Relaxed surfaces of WCs2RbCuS4Te (P21/m)

Miller indices refer to the conventional cell with roughly a = 10.0 Å, b = 7.0 Å, c = 10.5 Å, beta = 108.5°. A slab's termination, or an adsorbate's site, needn't be the most stable one. Unless it was free, the lattice is the bulk crystal's, which may come from another functional.

A (103) slab (16 Cs, 8 Cu, 8 Rb, 32 S, 8 Te and 8 W atoms), relaxed in PBEsol with the first 40 atoms held:
80
Lattice="6.9922 0 0 0 34.0258 0 0 0 30.7717" pbc="T T F"
W 5.244 26.511 12.687
Rb 1.748 24.275 12.756
Te 1.748 13.753 13.198
Cs 5.244 15.36 13.407
S 3.52 7.042 13.514
S 6.968 7.042 13.514
Cs 5.244 30.4 13.456
S 1.748 30.995 13.622
S 5.244 3.031 13.775
Cs 1.748 3.626 13.941
S 0.024 26.984 13.883
S 3.472 26.984 13.883
Cs 1.748 18.666 13.989
Te 5.244 20.273 14.199
Rb 5.244 9.75 14.641
W 1.748 7.515 14.71
Cu 0 21.663 15.148
Cu 3.496 21.663 15.148
S 5.244 33.676 15.08
S 1.748 9.649 15.217
W 5.244 1.784 15.587
Rb 1.748 33.575 15.656
Te 1.748 23.053 16.097
Cs 5.244 24.66 16.307
Cs 5.244 5.673 16.356
S 3.52 16.341 16.414
S 6.968 16.341 16.414
S 1.748 6.269 16.522
S 5.244 12.33 16.674
S 0.024 2.258 16.782
S 3.472 2.258 16.782
Cs 1.748 12.926 16.84
Cs 1.748 27.965 16.889
Te 5.244 29.572 17.099
Rb 5.244 19.05 17.54
W 1.748 16.815 17.609
S 5.244 8.95 17.979
Cu 0 30.962 18.048
Cu 3.496 30.962 18.048
S 1.748 18.949 18.116
Cs 1.748 0.732 8.692
Te 5.244 2.316 8.667
Cu 0.014 3.69 9.608
Cu 3.482 3.69 9.608
Te 1.748 5.18 10.421
Cs 5.244 6.504 10.508
S 3.514 31.817 10.627
S 6.975 31.817 10.627
S 5.244 27.71 10.849
Cs 1.748 28.476 11.13
Cs 1.748 9.444 11.29
Te 5.244 10.998 11.252
Rb 5.244 0.483 11.749
W 1.748 32.277 11.828
S 5.244 24.368 12.245
Cu 3.521 12.376 12.268
Cu 6.967 12.376 12.268
S 1.748 0.39 12.355
Rb 1.748 8.974 18.537
W 5.244 11.093 18.499
Cs 5.244 33.886 18.92
Te 1.748 32.297 19.063
Cs 5.244 14.912 19.245
S 1.748 15.593 19.439
S 3.537 25.638 19.363
S 6.952 25.638 19.363
S 5.244 21.608 19.513
S 0.028 11.611 19.655
S 3.468 11.611 19.655
Cs 1.748 22.318 19.773
Rb 5.244 28.407 20.391
W 1.748 26.192 20.521
S 5.244 18.198 20.793
S 1.748 28.351 20.842
W 5.244 20.344 21.323
Rb 1.748 18.24 21.442
Cs 5.244 24.161 22.093
S 1.748 25.09 22.417
S 0.021 20.859 22.489
S 3.475 20.859 22.489
